Relaxed structures from a DFT study of N on O's site in amorphous In-Ga-Zn oxide (In:Ga:Zn = 5:1:6)

They can include metastable forms and reference structures, such as a clean host or a free molecule. Learned potentials proposed many of the starting structures, and made any amorphous part.

A periodic cell (Ga6In30NO89Zn36, charge +1), relaxed in r2SCAN:
162
Lattice="12.7285 0 0 0 12.7285 0 0 0 12.7285" pbc="T T T"
O 7.327 12.651 0.033
O 8.254 3.051 0.113
O 5.263 7.184 0.221
In 4.875 5.04 0.267
Ga 12.48 7.267 0.254
O 8.182 5.97 0.371
In 7.061 10.466 0.429
O 0.236 5.473 0.54
O 11.682 2.479 0.715
Zn 11.343 4.431 0.678
O 11.836 9.998 0.791
Zn 4.006 1.227 0.915
Zn 9.222 7.459 0.921
O 2.895 5.761 1.14
O 3.384 9.036 1.132
O 9.015 10.475 1.296
In 10.702 11.703 1.322
O 2.151 1.266 1.453
O 9.714 0.851 1.553
Zn 1.385 12.154 1.572
O 5.786 1.452 1.767
In 8.229 4.449 1.845
Zn 5.165 8.4 1.774
O 0.338 7.884 1.898
In 7.718 0.68 2.128
O 5.977 4.632 2.12
O 10.256 4.667 2.225
Zn 1.866 9.028 2.33
O 6.44 9.745 2.321
O 12.33 12.676 2.282
In 1.341 5.993 2.53
Zn 11.573 9.048 2.54
O 9.931 7.96 2.65
In 11.251 1.756 2.724
Zn 8.604 9.523 2.94
O 1.508 10.787 3.03
O 7.965 2.695 3.052
In 1.997 2.263 3.329
In 5.834 2.858 3.418
O 5.158 7.301 3.389
O 0.041 2.828 3.473
Ga 6.241 5.881 3.535
O 7.864 11.953 3.517
O 8.04 5.83 3.573
O 10.738 10.737 3.605
O 12.311 6.095 3.786
O 2.17 7.673 3.797
O 4.622 12.145 3.811
In 10.139 6.171 3.885
O 1.9 4.53 3.998
Zn 12.555 11.576 3.959
O 3.868 2.653 4.168
In 6.24 10.817 4.214
O 1.873 0.467 4.418
In 2.947 11.213 4.47
Zn 9.445 12.289 4.477
O 10.287 1.301 4.622
Zn 9.14 2.956 4.576
Ga 3.846 7.815 4.569
O 8.184 9.431 4.818
O 6.315 1.453 4.941
In 12.561 4.301 4.931
O 5.616 4.693 4.86
Zn 0.521 7.411 4.953
O 12.504 9.182 4.999
O 4.243 9.567 4.99
Zn 4.48 0.864 5.118
O 10.446 4.357 5.127
In 3.497 4.569 5.307
In 10.388 9.672 5.506
O 10.117 7.51 5.748
O 3.732 6.594 5.906
O 12.539 11.997 5.901
Ga 1.501 0.517 6.214
Zn 8.178 8.104 6.238
O 8.138 3.391 6.258
O 6.146 11.303 6.259
O 9.684 11.599 6.296
O 0.246 6.015 6.419
Ga 7.023 1.88 6.53
O 2.294 11.413 6.556
O 3.407 1.001 6.739
O 0.214 3.112 6.692
In 0.539 10.177 6.73
In 6.488 4.739 6.771
Zn 5.001 10.015 6.939
In 11.069 0.482 6.971
Zn 10.107 3.717 6.956
O 7.521 6.53 7.147
N 0.295 1.713 7.153
O 2.994 4.142 7.27
In 11.438 7.108 7.384
Zn 2.966 7.535 7.392
O 5.815 2.882 7.509
O 11.374 9.329 7.546
In 7.861 11.37 7.476
O 7.797 0.702 7.666
Zn 1.186 4.823 7.67
O 1.478 8.709 7.72
Zn 3.914 2.475 7.828
O 8.007 9.336 7.772
O 4.585 8.514 7.935
O 10.284 2.14 8.003
O 10.43 5.297 8.089
Zn 3.394 12.232 8.086
Zn 6.109 7.36 8.351
O 5.513 5.494 8.546
Zn 8.578 5.708 8.579
O 2.12 6.444 8.812
O 11.158 12.026 8.816
O 4.735 11.249 8.985
In 8.577 1.859 9.218
Ga 11.223 10.226 9.201
In 0.786 1.918 9.297
O 0.597 3.982 9.348
In 3.603 5.158 9.331
O 2.403 0.579 9.376
O 8.073 3.898 9.39
O 11.969 7.004 9.509
O 4.151 3.171 9.638
Zn 6.08 3.694 9.68
In 11.6 4.898 9.826
In 1.222 8.19 9.754
Zn 4.699 9.409 9.794
Zn 7.971 9.457 9.75
O 7.635 11.457 9.873
O 6.371 8.348 10.017
O 9.902 9.391 10.2
O 0.069 9.96 10.152
O 8.681 6.538 10.311
O 6.62 1.564 10.387
Zn 10.335 7.51 10.515
In 5.702 12.287 10.547
Zn 11.293 0.054 10.602
O 3.135 8.977 10.804
O 9.672 1.248 10.863
O 0.244 0.834 11.063
Zn 2.099 12.565 11.103
Zn 3.503 2.296 11.178
Zn 8.676 12.292 11.31
In 8.51 4.648 11.396
O 6.337 4.938 11.369
O 3.386 5.631 11.356
O 10.6 4.366 11.514
In 6.912 7.125 11.62
O 1.798 3.004 11.709
O 4.049 0.454 11.763
O 1.043 7.959 11.9
O 5.398 10.61 11.883
O 10.4 11.619 11.908
Zn 0.372 10.041 12.062
Zn 10.03 9.654 12.26
In 6.472 2.007 12.423
Zn 1.894 4.747 12.38
In 3.149 7.495 12.357
O 10.788 7.605 12.42
O 8.079 8.732 12.386
Zn 3.555 10.377 12.371
O 1.828 11.315 12.546
Zn 9.976 2.026 12.593
Zn 0.624 1.932 12.715
O 4.624 2.985 12.702

A periodic cell (Ga6In30NO89Zn36, charge +1), relaxed in HSE06:
162
Lattice="12.7285 0 0 0 12.7285 0 0 0 12.7285" pbc="T T T"
O 8.241 3.063 0.114
O 7.347 12.663 0.071
O 5.276 7.186 0.229
Ga 12.494 7.262 0.25
In 4.894 5.05 0.259
O 8.166 5.969 0.368
In 7.077 10.481 0.456
O 0.241 5.474 0.556
O 11.669 2.489 0.717
Zn 11.337 4.441 0.679
O 11.813 9.998 0.758
Zn 4.011 1.244 0.906
Zn 9.233 7.439 0.911
O 2.902 5.777 1.145
O 3.388 9.029 1.135
O 9.019 10.479 1.322
In 10.694 11.704 1.301
O 9.725 0.852 1.543
O 2.162 1.269 1.469
Zn 1.397 12.161 1.579
O 5.795 1.458 1.77
In 8.217 4.464 1.847
Zn 5.168 8.402 1.788
O 0.33 7.892 1.892
In 7.739 0.713 2.133
O 5.97 4.641 2.128
O 10.231 4.719 2.205
Zn 1.864 9.026 2.33
O 6.441 9.763 2.341
O 12.322 12.647 2.27
In 1.338 5.994 2.526
Zn 11.534 9.038 2.486
O 9.917 7.941 2.65
In 11.278 1.725 2.712
O 7.952 2.715 3.044
Zn 8.613 9.51 2.962
O 1.521 10.787 3.038
In 1.993 2.264 3.326
In 5.827 2.864 3.407
O 5.168 7.311 3.408
O 0.044 2.818 3.468
Ga 6.236 5.88 3.544
O 7.861 11.999 3.526
O 8.032 5.83 3.582
O 10.754 10.707 3.614
O 12.308 6.082 3.78
O 2.162 7.657 3.776
O 4.594 12.153 3.824
In 10.136 6.161 3.884
O 1.888 4.534 3.995
Zn 12.556 11.539 3.959
O 3.858 2.683 4.141
In 6.232 10.886 4.176
O 1.888 0.484 4.429
In 2.933 11.221 4.484
Zn 9.473 12.261 4.47
O 10.278 1.297 4.559
Zn 9.141 2.945 4.568
Ga 3.826 7.81 4.555
O 8.268 9.436 4.847
O 6.282 1.483 4.946
In 12.556 4.291 4.918
O 5.599 4.708 4.872
Zn 0.51 7.399 4.94
O 12.529 9.179 5.044
O 4.189 9.562 4.984
Zn 4.441 0.903 5.102
O 10.453 4.346 5.118
In 3.481 4.582 5.296
In 10.417 9.655 5.514
O 10.141 7.49 5.76
O 3.688 6.599 5.889
O 12.548 11.98 5.907
Ga 1.497 0.515 6.215
O 6.161 11.253 6.223
O 8.132 3.385 6.251
Zn 8.21 8.099 6.261
O 9.703 11.6 6.303
O 0.238 6.004 6.422
Ga 7.013 1.886 6.528
O 2.29 11.422 6.557
O 3.398 1.011 6.747
O 0.192 3.085 6.679
In 6.489 4.742 6.763
In 0.553 10.168 6.752
Zn 4.989 9.971 6.873
In 11.088 0.445 6.996
Zn 10.11 3.693 6.95
N 0.282 1.709 7.138
O 2.986 4.147 7.248
O 7.53 6.514 7.16
In 11.436 7.077 7.388
Zn 2.97 7.532 7.405
In 7.862 11.364 7.434
O 5.825 2.899 7.511
O 11.391 9.303 7.555
O 7.745 0.685 7.667
Zn 1.18 4.801 7.67
Zn 3.921 2.5 7.817
O 1.527 8.753 7.771
O 8.008 9.351 7.776
O 4.606 8.501 7.924
O 10.241 2.087 7.969
O 10.432 5.268 8.095
Zn 3.388 12.243 8.095
Zn 6.126 7.353 8.369
O 5.5 5.495 8.53
Zn 8.585 5.681 8.592
O 2.119 6.436 8.822
O 11.198 11.999 8.823
O 4.721 11.259 9.007
In 8.553 1.839 9.209
Ga 11.232 10.2 9.205
In 0.772 1.896 9.263
O 0.563 3.946 9.336
In 3.608 5.172 9.34
O 2.389 0.594 9.373
O 8.073 3.874 9.409
O 11.96 6.978 9.502
O 4.152 3.196 9.632
Zn 6.079 3.723 9.677
Zn 7.965 9.482 9.748
In 11.594 4.886 9.827
In 1.227 8.178 9.764
Zn 4.689 9.406 9.761
O 7.626 11.465 9.886
O 6.372 8.352 10.03
O 9.903 9.383 10.198
O 0.064 9.923 10.164
O 8.679 6.53 10.316
O 6.622 1.534 10.409
Zn 10.334 7.504 10.522
Zn 11.28 0.054 10.6
In 5.698 12.277 10.552
O 9.664 1.258 10.848
O 3.156 8.968 10.82
O 0.233 0.857 11.04
Zn 2.106 12.595 11.113
Zn 3.52 2.325 11.179
Zn 8.659 12.314 11.315
In 8.5 4.653 11.402
O 6.34 4.97 11.36
O 3.403 5.643 11.361
O 10.589 4.381 11.507
In 6.921 7.143 11.629
O 1.822 3.021 11.741
O 4.046 0.474 11.757
O 1.062 7.938 11.898
O 5.417 10.653 11.933
O 10.382 11.628 11.907
Zn 0.396 10.037 12.064
Zn 10.026 9.658 12.25
In 6.481 1.994 12.429
Zn 1.912 4.765 12.398
In 3.168 7.495 12.364
O 10.802 7.59 12.422
O 8.081 8.744 12.405
Zn 3.568 10.368 12.375
O 1.837 11.321 12.545
Zn 9.961 2.033 12.589
Zn 0.6 1.965 12.682
O 4.66 3 12.699

A periodic cell (Ga6In30O90Zn36), relaxed in r2SCAN:
162
Lattice="12.7285 0 0 0 12.7285 0 0 0 12.7285" pbc="T T T"
Zn 0.642 1.904 0.006
O 7.302 12.636 0.031
O 8.235 3.018 0.093
O 5.272 7.161 0.196
Ga 12.455 7.223 0.207
In 4.889 5.024 0.258
O 8.172 5.935 0.356
In 7.033 10.441 0.442
O 0.235 5.433 0.473
O 11.654 2.43 0.645
Zn 11.348 4.383 0.651
O 11.797 9.971 0.735
Zn 9.17 7.447 0.921
Zn 3.979 1.232 0.98
O 2.894 5.735 1.032
O 3.321 8.979 1.098
O 8.957 10.442 1.366
In 10.654 11.646 1.353
O 9.678 0.81 1.535
O 2.098 1.273 1.462
Zn 1.344 12.14 1.54
O 5.77 1.447 1.779
In 8.216 4.41 1.832
O 0.326 7.874 1.834
Zn 5.118 8.376 1.753
In 7.686 0.627 2.134
O 5.979 4.596 2.115
O 10.253 4.612 2.203
O 6.166 9.882 2.223
Zn 1.842 9.056 2.344
O 12.284 12.658 2.273
In 1.352 6.002 2.425
Zn 11.567 8.987 2.49
O 9.915 7.903 2.627
In 11.204 1.752 2.683
O 7.947 2.66 3.048
O 1.488 10.83 3.021
Zn 8.743 9.583 3.074
O 12.718 2.91 3.291
In 1.933 2.266 3.382
In 5.804 2.835 3.444
O 5.176 7.261 3.356
Ga 6.245 5.84 3.541
O 8.052 5.737 3.602
O 10.775 10.545 3.554
O 7.787 11.941 3.573
O 2.022 4.531 3.718
O 2.188 7.629 3.684
O 12.337 6.093 3.757
O 4.544 12.195 3.848
In 10.164 6.151 3.861
Zn 12.563 11.671 3.979
O 3.845 2.542 4.202
In 6.124 10.712 4.207
Zn 9.156 2.979 4.538
Ga 3.834 7.776 4.505
In 2.852 11.311 4.516
O 1.592 0.477 4.61
O 10.26 1.291 4.573
O 7.803 9.349 4.687
Zn 9.216 12.419 4.664
O 4.173 9.553 4.832
In 12.643 4.306 4.855
O 5.551 4.662 4.85
Zn 0.629 7.345 4.942
O 6.333 1.479 4.996
O 10.531 4.323 5.125
O 0.007 9.116 5.089
Zn 4.548 0.81 5.229
In 3.363 4.461 5.297
In 10.706 9.803 5.58
O 10.177 7.638 5.673
O 3.606 6.554 5.831
O 1.326 3.143 5.894
O 12.198 11.61 5.899
Zn 8.24 8.174 6.114
O 8.161 3.428 6.228
Ga 1.538 1.346 6.262
O 5.947 11.338 6.264
O 9.525 11.506 6.335
O 0.286 5.965 6.411
Ga 7.074 1.925 6.561
O 2.639 11.108 6.641
In 6.456 4.807 6.731
O 3.371 1.106 6.804
In 0.734 10.17 6.782
Zn 4.545 10.154 6.841
Zn 10.061 3.694 6.941
O 7.628 6.534 7.002
In 11.107 0.25 7.128
In 11.461 7.088 7.326
O 3.251 4.278 7.378
Zn 3.027 7.49 7.404
In 7.651 11.304 7.466
O 0.397 0.922 7.626
O 5.904 2.932 7.573
Zn 1.385 4.89 7.648
O 11.444 9.267 7.592
O 7.799 0.674 7.653
O 1.505 8.617 7.765
O 7.847 9.246 7.766
O 10.354 2.052 7.893
Zn 4.01 2.537 7.911
O 4.602 8.551 7.862
O 10.394 5.303 8.021
Zn 3.24 12.322 8.137
Zn 6.292 7.598 8.174
O 5.725 5.651 8.545
Zn 8.525 5.71 8.533
O 0.38 3.82 8.939
O 2.183 6.381 8.854
O 10.947 11.911 8.943
O 4.594 11.304 9.051
In 8.658 1.793 9.183
Ga 11.214 10.126 9.231
In 3.854 5.266 9.323
O 8.176 3.835 9.382
In 0.825 1.901 9.479
O 11.976 6.947 9.483
O 2.581 0.772 9.555
O 4.26 3.232 9.7
Zn 6.196 3.594 9.676
In 11.573 4.855 9.735
Zn 4.68 9.409 9.727
In 1.231 8.132 9.76
Zn 7.963 9.454 9.767
O 7.583 11.436 9.835
O 6.354 8.361 10.012
O 9.878 9.303 10.201
O 0.078 9.932 10.153
O 8.659 6.498 10.281
O 6.645 1.53 10.399
Zn 10.333 7.428 10.5
In 5.666 12.273 10.559
Zn 11.303 12.671 10.69
O 9.704 1.199 10.844
O 3.138 8.937 10.778
O 0.264 0.695 11.138
Zn 3.506 2.275 11.143
Zn 2.189 12.541 11.176
O 3.425 5.606 11.317
Zn 8.62 12.279 11.279
In 8.528 4.621 11.387
O 6.352 4.891 11.351
O 1.692 2.984 11.524
O 10.628 4.363 11.464
In 6.902 7.101 11.572
O 4.082 0.455 11.856
O 1.03 7.918 11.874
O 5.397 10.584 11.853
O 10.295 11.564 11.943
Zn 0.391 9.997 12.06
Zn 1.909 4.715 12.287
In 3.151 7.458 12.324
Zn 10.005 9.599 12.258
In 6.423 1.986 12.431
O 10.757 7.551 12.405
O 8.07 8.709 12.384
Zn 3.583 10.315 12.376
Zn 9.928 1.966 12.586
O 1.847 11.262 12.561
O 4.561 2.976 12.722

A periodic cell (Ga6In30NO89Zn36, net moment 1 μB), relaxed in r2SCAN:
162
Lattice="12.7285 0 0 0 12.7285 0 0 0 12.7285" pbc="T T T"
O 8.229 2.986 0.041
O 5.214 7.122 0.244
In 4.807 4.991 0.325
O 0.082 5.449 0.344
Ga 12.44 7.305 0.301
O 11.721 2.38 0.44
Zn 11.264 4.305 0.437
O 8.312 5.896 0.383
In 7.022 10.446 0.457
Zn 3.975 1.182 0.942
Zn 9.191 7.46 1.022
O 2.739 5.57 1.136
O 12.123 10.105 1.109
O 3.347 8.967 1.193
O 9.011 10.497 1.307
O 2.098 1.114 1.353
O 9.733 0.834 1.505
In 10.76 11.691 1.456
Zn 1.251 11.974 1.504
O 5.764 1.39 1.717
In 8.245 4.328 1.819
Zn 5.162 8.357 1.796
O 0.482 7.709 1.948
In 7.736 0.657 2.069
O 10.297 4.083 2.104
O 6.015 4.568 2.069
O 12.365 0.159 2.338
In 1.002 5.556 2.339
O 6.315 9.796 2.28
In 11.245 2.102 2.53
Zn 1.887 8.974 2.475
O 10.006 7.978 2.696
Zn 11.791 8.972 2.816
O 0.293 3.369 2.911
Zn 8.853 9.638 3.023
O 7.861 2.621 3.062
O 1.488 10.812 3.063
In 1.834 2 3.277
In 5.696 2.773 3.388
O 5.133 7.197 3.362
Ga 6.245 5.779 3.503
O 8.08 5.778 3.481
O 3.623 2.965 3.596
O 10.628 10.865 3.625
O 7.815 12.107 3.626
O 12.099 6.097 3.716
O 4.607 12.139 3.865
Zn 12.638 11.921 4.037
In 10.05 6.275 4.092
O 1.824 5.547 4.248
In 6.3 10.751 4.216
O 2.306 8.394 4.33
O 10.456 1.419 4.407
Zn 9.156 2.917 4.516
In 2.992 11.063 4.465
Zn 9.501 12.458 4.456
O 1.635 0.356 4.584
Ga 4.027 7.854 4.686
O 5.495 4.64 4.789
Zn 0.726 7.238 4.829
O 8.109 9.531 4.79
In 12.62 4.375 4.889
O 12.369 8.942 4.853
O 4.64 9.569 4.989
O 6.075 1.706 5.12
O 10.55 4.317 5.118
In 3.276 4.419 5.102
O 1.422 3.004 5.438
Zn 4.866 0.342 5.552
In 10.486 9.876 5.586
O 9.991 7.62 5.803
O 12.212 11.547 5.901
O 4.043 6.61 6.045
O 8.245 3.482 6.131
Ga 1.646 1.307 6.182
Zn 8.112 8.236 6.224
O 5.971 11.547 6.295
O 9.526 11.739 6.332
O 0.173 5.976 6.448
In 0.714 9.983 6.483
Ga 6.994 2.263 6.567
O 2.635 11.022 6.581
O 3.446 1.082 6.774
In 5.729 5.284 6.774
Zn 10.019 3.694 6.93
Zn 4.701 10.228 6.954
O 7.368 6.628 7.062
In 11.13 0.261 7.163
O 3.177 4.324 7.219
In 11.39 7.132 7.344
Zn 3.062 7.583 7.452
O 11.386 9.291 7.535
In 7.704 11.546 7.486
N 0.371 1.138 7.563
O 5.832 3.296 7.565
O 7.57 0.904 7.678
Zn 1.39 5.071 7.655
O 1.397 8.543 7.689
O 7.764 9.459 7.745
Zn 3.997 2.607 7.806
O 10.332 2.075 7.933
O 10.291 5.345 7.995
O 4.564 8.667 8.003
Zn 3.196 12.263 8.105
Zn 6.231 7.713 8.342
Zn 8.386 5.664 8.459
O 5.546 5.83 8.786
O 0.43 3.911 8.912
O 2.177 6.453 8.884
O 10.936 11.886 8.946
O 4.618 11.326 9.04
In 8.624 1.824 9.201
Ga 11.204 10.102 9.21
O 8.106 3.858 9.379
O 2.558 0.708 9.498
In 0.869 1.976 9.521
In 3.719 5.266 9.479
O 11.915 6.985 9.498
O 4.153 3.243 9.639
Zn 6.128 3.653 9.642
In 11.535 4.875 9.631
Zn 7.958 9.551 9.719
In 1.196 8.178 9.778
O 7.624 11.54 9.836
Zn 4.667 9.478 9.87
O 6.386 8.479 10.126
O 8.588 6.512 10.25
O 9.837 9.313 10.193
O 0.029 9.917 10.203
O 6.579 1.599 10.388
Zn 10.265 7.424 10.556
In 5.686 12.308 10.56
Zn 11.341 12.65 10.671
O 9.707 1.142 10.813
O 3.118 8.887 10.842
O 0.306 0.642 11.087
Zn 3.519 2.23 11.107
Zn 2.193 12.472 11.113
O 10.565 4.372 11.332
Zn 8.712 12.232 11.334
In 8.478 4.628 11.358
O 6.305 4.901 11.415
O 3.316 5.611 11.438
O 1.683 2.944 11.457
In 6.875 7.094 11.617
O 4.08 0.438 11.8
O 0.994 7.954 11.921
O 5.371 10.598 11.876
O 10.439 11.512 11.996
Zn 0.304 10.006 12.124
Zn 1.817 4.647 12.294
Zn 9.886 9.63 12.273
In 6.398 2.016 12.415
Zn 3.562 10.283 12.42
Zn 9.921 1.912 12.548
In 3.053 7.443 12.456
O 10.764 7.746 12.463
O 8.026 8.657 12.508
O 1.85 11.218 12.509
Zn 0.719 1.762 12.705
O 4.512 2.957 12.697
O 7.319 12.607 12.716

A periodic cell (Ga6In30NO89Zn36, net moment 1 μB), relaxed in HSE06:
162
Lattice="12.7285 0 0 0 12.7285 0 0 0 12.7285" pbc="T T T"
O 8.212 2.993 0.031
O 7.322 12.608 0.014
O 5.219 7.116 0.24
In 4.825 4.995 0.318
Ga 12.444 7.295 0.297
O 11.707 2.364 0.43
Zn 11.264 4.291 0.431
O 0.08 5.443 0.361
O 8.315 5.884 0.389
In 7.025 10.452 0.467
Zn 3.971 1.203 0.93
Zn 9.19 7.456 1.018
O 2.74 5.569 1.139
O 12.097 10.092 1.1
O 3.341 8.95 1.185
O 9.009 10.483 1.323
O 2.092 1.124 1.365
In 10.744 11.68 1.45
O 9.72 0.819 1.501
Zn 1.26 11.98 1.517
O 5.765 1.4 1.717
In 8.245 4.322 1.815
Zn 5.159 8.35 1.797
O 0.478 7.709 1.942
In 7.731 0.663 2.085
O 10.283 4.042 2.09
O 6.015 4.576 2.073
O 12.344 0.127 2.326
In 1.005 5.571 2.334
O 6.261 9.835 2.257
In 11.241 2.082 2.512
Zn 1.898 8.964 2.487
O 10 7.961 2.706
Zn 11.779 8.956 2.807
O 0.281 3.351 2.905
O 7.847 2.626 3.052
Zn 8.872 9.633 3.051
O 1.509 10.81 3.074
In 1.833 2.018 3.279
In 5.695 2.78 3.383
O 5.173 7.213 3.379
Ga 6.259 5.778 3.507
O 8.095 5.759 3.486
O 3.624 2.961 3.597
O 7.802 12.12 3.635
O 12.094 6.096 3.709
O 10.621 10.837 3.651
O 4.615 12.154 3.873
Zn 12.64 11.91 4.037
In 10.052 6.279 4.106
O 1.808 5.508 4.236
In 6.289 10.749 4.2
O 2.308 8.336 4.311
O 10.444 1.414 4.371
Zn 9.165 2.924 4.495
In 2.998 11.109 4.462
Zn 9.495 12.445 4.466
O 1.625 0.374 4.572
Ga 4.036 7.861 4.68
O 5.486 4.657 4.79
Zn 0.726 7.223 4.832
O 8.039 9.517 4.769
In 12.622 4.374 4.865
O 12.393 8.946 4.871
O 4.605 9.591 4.968
O 6.064 1.744 5.128
O 10.568 4.325 5.118
In 3.275 4.415 5.084
O 1.406 3.001 5.43
Zn 4.894 0.351 5.557
In 10.536 9.881 5.611
O 9.996 7.636 5.804
O 12.227 11.533 5.914
O 4.051 6.631 6.044
O 8.272 3.461 6.124
Ga 1.648 1.315 6.174
Zn 8.109 8.252 6.224
O 5.973 11.545 6.295
O 9.541 11.725 6.344
O 0.169 5.978 6.449
In 0.737 9.974 6.489
Ga 7 2.28 6.568
O 2.629 11.039 6.562
O 3.442 1.093 6.772
In 5.705 5.308 6.77
Zn 10.035 3.674 6.924
Zn 4.683 10.233 6.933
O 7.36 6.628 7.067
In 11.143 0.235 7.189
O 3.173 4.33 7.18
In 11.381 7.115 7.341
Zn 3.081 7.586 7.467
O 11.402 9.267 7.546
In 7.7 11.554 7.473
N 0.374 1.137 7.561
O 5.847 3.325 7.558
O 7.564 0.909 7.676
Zn 1.386 5.06 7.662
O 1.437 8.579 7.722
O 7.779 9.481 7.741
Zn 4.008 2.638 7.783
O 10.326 2.042 7.924
O 10.29 5.332 7.995
O 4.579 8.684 7.999
Zn 3.203 12.289 8.108
Zn 6.233 7.717 8.351
Zn 8.384 5.653 8.461
O 5.519 5.847 8.771
O 0.41 3.9 8.922
O 2.181 6.445 8.884
O 10.976 11.862 8.954
O 4.598 11.341 9.056
In 8.624 1.822 9.191
Ga 11.218 10.078 9.22
O 8.106 3.843 9.393
O 2.552 0.731 9.501
In 0.868 1.975 9.519
In 3.725 5.283 9.5
O 11.905 6.97 9.487
O 4.151 3.27 9.623
Zn 6.128 3.652 9.643
In 11.527 4.876 9.629
Zn 7.959 9.567 9.711
In 1.203 8.169 9.783
O 7.612 11.55 9.831
Zn 4.664 9.482 9.864
O 6.393 8.482 10.131
O 9.839 9.309 10.195
O 0.03 9.884 10.219
O 8.584 6.505 10.252
O 6.565 1.583 10.404
Zn 10.26 7.423 10.561
In 5.677 12.306 10.56
Zn 11.33 12.645 10.682
O 9.693 1.143 10.803
O 3.125 8.874 10.851
O 0.301 0.652 11.074
Zn 3.531 2.244 11.091
Zn 2.194 12.49 11.122
O 10.557 4.392 11.324
Zn 8.693 12.244 11.333
In 8.471 4.635 11.361
O 6.309 4.934 11.406
O 3.321 5.614 11.449
O 1.691 2.946 11.461
In 6.879 7.105 11.617
O 4.076 0.45 11.798
O 1.003 7.924 11.917
O 5.382 10.618 11.883
O 10.416 11.516 12.002
Zn 0.335 9.99 12.138
Zn 1.825 4.648 12.303
Zn 9.892 9.626 12.28
In 6.404 1.996 12.422
Zn 3.573 10.272 12.427
In 3.061 7.436 12.458
O 10.769 7.736 12.468
O 8.019 8.659 12.518
O 1.859 11.222 12.516
Zn 9.896 1.904 12.551
Zn 0.712 1.771 12.695
O 4.539 2.969 12.683

A periodic cell (Ga6In30NO89Zn36, charge -1), relaxed in r2SCAN:
162
Lattice="12.7285 0 0 0 12.7285 0 0 0 12.7285" pbc="T T T"
O 8.191 2.977 0.03
O 7.333 12.607 0.008
In 4.816 4.994 0.321
O 5.212 7.13 0.251
Ga 12.429 7.312 0.308
O 11.701 2.378 0.422
Zn 11.255 4.307 0.422
O 0.07 5.456 0.351
O 8.306 5.888 0.382
In 7.006 10.456 0.443
Zn 3.961 1.221 0.969
Zn 9.173 7.457 1.022
O 2.734 5.584 1.148
O 12.115 10.098 1.096
O 3.344 8.979 1.191
O 8.995 10.481 1.303
O 2.084 1.125 1.359
In 10.743 11.679 1.447
O 9.727 0.829 1.502
Zn 1.255 11.986 1.491
O 5.764 1.392 1.733
In 8.235 4.32 1.811
Zn 5.163 8.369 1.798
O 0.477 7.713 1.952
In 7.735 0.654 2.089
O 10.289 4.081 2.09
O 6.011 4.576 2.076
O 12.354 0.143 2.32
In 0.992 5.554 2.342
O 6.264 9.851 2.265
In 11.248 2.101 2.511
Zn 1.89 8.972 2.484
O 10.002 7.967 2.691
Zn 11.787 8.97 2.823
O 0.289 3.365 2.904
Zn 8.864 9.647 3.034
O 1.507 10.818 3.046
O 7.864 2.624 3.068
In 1.83 2.001 3.298
In 5.701 2.773 3.397
O 5.164 7.223 3.376
Ga 6.248 5.784 3.51
O 8.084 5.767 3.485
O 3.626 2.969 3.573
O 10.609 10.828 3.601
O 7.837 12.11 3.648
O 12.101 6.085 3.719
O 4.629 12.19 3.891
Zn 12.658 11.922 4.014
In 10.055 6.27 4.089
In 6.297 10.768 4.229
O 1.82 5.524 4.251
O 2.31 8.365 4.318
O 10.464 1.429 4.374
Zn 9.167 2.918 4.516
In 3.001 11.121 4.452
Zn 9.526 12.466 4.484
O 1.629 0.351 4.583
Ga 4.042 7.884 4.692
O 5.494 4.643 4.793
Zn 0.74 7.221 4.838
O 8.075 9.522 4.776
In 12.631 4.362 4.896
O 12.383 8.912 4.85
O 4.62 9.609 4.982
O 6.091 1.711 5.128
O 10.561 4.316 5.121
In 3.273 4.395 5.1
O 1.423 2.979 5.432
Zn 4.874 0.359 5.61
In 10.521 9.883 5.591
O 10.001 7.622 5.797
O 12.189 11.477 5.833
O 4.05 6.633 6.042
O 8.281 3.466 6.148
Ga 1.59 1.278 6.224
Zn 8.122 8.234 6.206
O 5.992 11.555 6.316
O 9.576 11.75 6.343
O 0.186 5.968 6.459
In 0.741 9.986 6.474
Ga 7.004 2.273 6.574
O 2.646 11.017 6.563
O 3.45 1.105 6.779
In 5.704 5.301 6.78
Zn 10.063 3.666 6.933
O 7.377 6.624 7.04
Zn 4.634 10.32 6.994
In 11.285 0.231 7.228
O 3.199 4.337 7.208
In 11.394 7.123 7.345
Zn 3.079 7.596 7.458
O 11.394 9.28 7.546
In 7.752 11.549 7.468
O 5.839 3.31 7.563
N 0.571 0.755 7.661
O 7.588 0.909 7.677
Zn 1.411 5.066 7.673
O 1.408 8.549 7.696
O 7.799 9.456 7.739
Zn 3.992 2.614 7.828
O 10.406 2.067 7.955
O 10.294 5.335 7.995
O 4.577 8.698 7.98
Zn 2.951 12.343 8.124
Zn 6.25 7.756 8.303
Zn 8.381 5.652 8.445
O 5.554 5.89 8.773
O 0.447 3.895 8.91
O 2.197 6.458 8.889
O 4.461 11.347 9.022
O 10.824 11.859 8.979
In 8.677 1.819 9.175
Ga 11.184 10.089 9.218
In 0.849 1.904 9.413
O 8.11 3.842 9.377
In 3.76 5.302 9.507
O 11.92 6.967 9.502
O 2.691 0.855 9.624
O 4.184 3.288 9.649
Zn 6.146 3.591 9.639
In 11.549 4.847 9.624
Zn 7.955 9.555 9.716
In 1.191 8.173 9.78
Zn 4.642 9.485 9.85
O 7.585 11.536 9.82
O 6.375 8.495 10.109
O 8.577 6.506 10.238
O 9.825 9.286 10.201
O 0.014 9.91 10.203
O 6.575 1.579 10.37
In 5.625 12.308 10.485
Zn 10.263 7.396 10.556
Zn 11.344 12.634 10.676
O 9.702 1.135 10.818
O 3.111 8.874 10.842
O 0.313 0.628 11.068
Zn 3.497 2.241 11.09
Zn 2.227 12.518 11.15
O 10.55 4.39 11.324
Zn 8.687 12.231 11.31
In 8.457 4.626 11.354
O 6.292 4.936 11.396
O 1.673 2.965 11.473
O 3.315 5.624 11.456
In 6.856 7.102 11.592
O 5.368 10.597 11.834
O 4.147 0.448 11.858
O 0.984 7.958 11.926
O 10.413 11.504 11.992
Zn 0.308 10.012 12.119
Zn 1.82 4.646 12.311
Zn 9.87 9.619 12.27
In 6.369 1.946 12.406
Zn 3.57 10.286 12.411
In 3.043 7.447 12.472
O 10.751 7.738 12.464
O 8.003 8.65 12.509
O 1.859 11.225 12.5
Zn 9.889 1.91 12.552
Zn 0.704 1.778 12.67
O 4.515 2.966 12.693
